Relaxed crystal structures

Sc2S3 (Immm), relaxed in r2SCAN:
{"group": "Immm", "cell": {"a": 3.675, "b": 11.46, "c": 5.124}, "sites": [["Sc", "4g", 0, 0.3406, 0], ["S", "2c", 0.5, 0.5, 0], ["S", "4h", 0, 0.3143, 0.5]]}

Sc2S3 (C2/m), relaxed in r2SCAN:
{"group": "C2/m", "cell": {"a": 19.136, "b": 3.711, "c": 11.119, "beta": 124.53}, "sites": [["Sc", "4i", 0.1077, 0, 0.6604], ["Sc", "4i", 0.6531, 0, -0.0071], ["Sc", "4i", 0.2084, 0, 0.3274], ["S", "2d", 0, 0.5, 0.5], ["S", "4i", 0.0642, 0, 0.8336], ["S", "4i", 0.6132, 0, 0.1659], ["S", "4i", 0.1774, 0, 0.5209], ["S", "4i", 0.7217, 0, 0.8322]]}

Y2S3 (P-4m2), relaxed in r2SCAN:
{"group": "P-4m2", "cell": {"a": 3.821, "c": 7.675}, "sites": [["Y", "2g", 0, 0.5, 0.264], ["S", "1a", 0, 0, 0], ["S", "2g", 0, 0.5, 0.6374]]}

Sc2S3 (P63/m), relaxed in r2SCAN:
{"group": "P6_3/m", "cell": {"a": 15.164, "c": 3.661}, "sites": [["Sc", "6h", 0.3796, 0.9497, 0.25], ["Sc", "6h", 0.6672, 0.8665, 0.25], ["S", "6h", 0.2381, 0.005, 0.25], ["S", "6h", 0.5291, 0.918, 0.25], ["S", "6h", 0.4442, 0.2668, 0.25]]}

Y2S3 (P63/m), relaxed in r2SCAN:
{"group": "P6_3/m", "cell": {"a": 16.194, "c": 3.932}, "sites": [["Y", "6h", 0.377, 0.9398, 0.25], ["Y", "6h", 0.6724, 0.8739, 0.25], ["S", "6h", 0.238, -0.0014, 0.25], ["S", "6h", 0.537, 0.9278, 0.25], ["S", "6h", 0.4388, 0.2588, 0.25]]}

Y2S3 (Immm), relaxed in r2SCAN:
{"group": "Immm", "cell": {"a": 3.942, "b": 12.365, "c": 5.393}, "sites": [["Y", "4g", 0, 0.3429, 0], ["S", "2c", 0.5, 0.5, 0], ["S", "4h", 0, 0.3086, 0.5]]}

Sc2S3 (C2/m), relaxed in r2SCAN:
{"group": "C2/m", "cell": {"a": 19.049, "b": 3.688, "c": 12.865, "beta": 107.45}, "sites": [["Sc", "4i", 0.5787, 0, 0.1233], ["Sc", "4i", 0.2548, 0, 0.1284], ["Sc", "4i", 0.4128, 0, 0.3681], ["Sc", "4i", 0.097, 0, 0.3835], ["S", "2a", 0, 0, 0], ["S", "2c", 0, 0, 0.5], ["S", "4i", 0.6763, 0, 0.0161], ["S", "4i", 0.8399, 0, 0.2463], ["S", "4i", 0.5117, 0, 0.2673], ["S", "4i", 0.161, 0, 0.2358], ["S", "4i", 0.3374, 0, 0.4935]]}

Sc2S3 (C2/m), relaxed in r2SCAN:
{"group": "C2/m", "cell": {"a": 19.119, "b": 3.681, "c": 24.541, "beta": 92.69}, "sites": [["Sc", "4i", 0.5602, 0, 0.0599], ["Sc", "4i", 0.2325, 0, 0.065], ["Sc", "4i", 0.3531, 0, 0.1846], ["Sc", "4i", 0.0261, 0, 0.1904], ["Sc", "4i", 0.1441, 0, 0.3118], ["Sc", "4i", 0.8184, 0, 0.314], ["Sc", "4i", 0.9357, 0, 0.4338], ["Sc", "4i", 0.6168, 0, 0.4418], ["S", "2a", 0, 0, 0], ["S", "2d", 0, 0.5, 0.5], ["S", "4i", 0.6736, 0, 0.007], ["S", "4i", 0.7927, 0, 0.1249], ["S", "4i", 0.4669, 0, 0.1323], ["S", "4i", 0.1193, 0, 0.1179], ["S", "4i", 0.5861, 0, 0.2504], ["S", "4i", 0.2594, 0, 0.2575], ["S", "4i", 0.9121, 0, 0.2424], ["S", "4i", 0.3835, 0, 0.373], ["S", "4i", 0.0518, 0, 0.3835], ["S", "4i", 0.7066, 0, 0.3682], ["S", "4i", 0.839, 0, 0.4966]]}

Sc2S3 (C2/m), relaxed in r2SCAN:
{"group": "C2/m", "cell": {"a": 19.092, "b": 3.683, "c": 21.997, "beta": 123.25}, "sites": [["Sc", "4i", 0.6069, 0, 0.0797], ["Sc", "4i", 0.2842, 0, 0.087], ["Sc", "4i", 0.4971, 0, 0.2492], ["Sc", "4i", 0.1731, 0, 0.252], ["Sc", "4i", 0.3839, 0, 0.4118], ["Sc", "4i", 0.0713, 0, 0.4224], ["S", "2a", 0, 0, 0], ["S", "2c", 0, 0, 0.5], ["S", "4i", 0.6795, 0, 0.0097], ["S", "4i", 0.8911, 0, 0.1672], ["S", "4i", 0.57, 0, 0.1768], ["S", "4i", 0.2111, 0, 0.1567], ["S", "4i", 0.7842, 0, 0.3308], ["S", "4i", 0.4607, 0, 0.3447], ["S", "4i", 0.1037, 0, 0.3242], ["S", "4i", 0.3362, 0, 0.4955]]}

Sc2S3 (C2/m), relaxed in HSE06:
{"group": "C2/m", "cell": {"a": 19.112, "b": 3.675, "c": 21.962, "beta": 123.06}, "sites": [["Sc", "4i", 0.6067, 0, 0.0795], ["Sc", "4i", 0.2846, 0, 0.0873], ["Sc", "4i", 0.4971, 0, 0.2488], ["Sc", "4i", 0.174, 0, 0.2526], ["Sc", "4i", 0.3844, 0, 0.4118], ["Sc", "4i", 0.0716, 0, 0.4226], ["S", "2a", 0, 0, 0], ["S", "2c", 0, 0, 0.5], ["S", "4i", 0.6807, 0, 0.0105], ["S", "4i", 0.8913, 0, 0.1672], ["S", "4i", 0.5714, 0, 0.1777], ["S", "4i", 0.2102, 0, 0.156], ["S", "4i", 0.7849, 0, 0.3308], ["S", "4i", 0.4619, 0, 0.3454], ["S", "4i", 0.1028, 0, 0.3235], ["S", "4i", 0.3368, 0, 0.4953]]}

Y2S3 (C2/m), relaxed in r2SCAN:
{"group": "C2/m", "cell": {"a": 20.128, "b": 3.95, "c": 23.389, "beta": 122.41}, "sites": [["Y", "4i", 0.6061, 0, 0.0792], ["Y", "4i", 0.2874, 0, 0.0881], ["Y", "4i", 0.499, 0, 0.249], ["Y", "4i", 0.1786, 0, 0.2535], ["Y", "4i", 0.3879, 0, 0.4106], ["Y", "4i", 0.0817, 0, 0.4263], ["S", "2a", 0, 0, 0], ["S", "2c", 0, 0, 0.5], ["S", "4i", 0.6837, 0, 0.0131], ["S", "4i", 0.8934, 0, 0.1682], ["S", "4i", 0.5759, 0, 0.1803], ["S", "4i", 0.2091, 0, 0.1537], ["S", "4i", 0.7893, 0, 0.3297], ["S", "4i", 0.4719, 0, 0.3507], ["S", "4i", 0.1043, 0, 0.3221], ["S", "4i", 0.3333, 0, 0.4904]]}
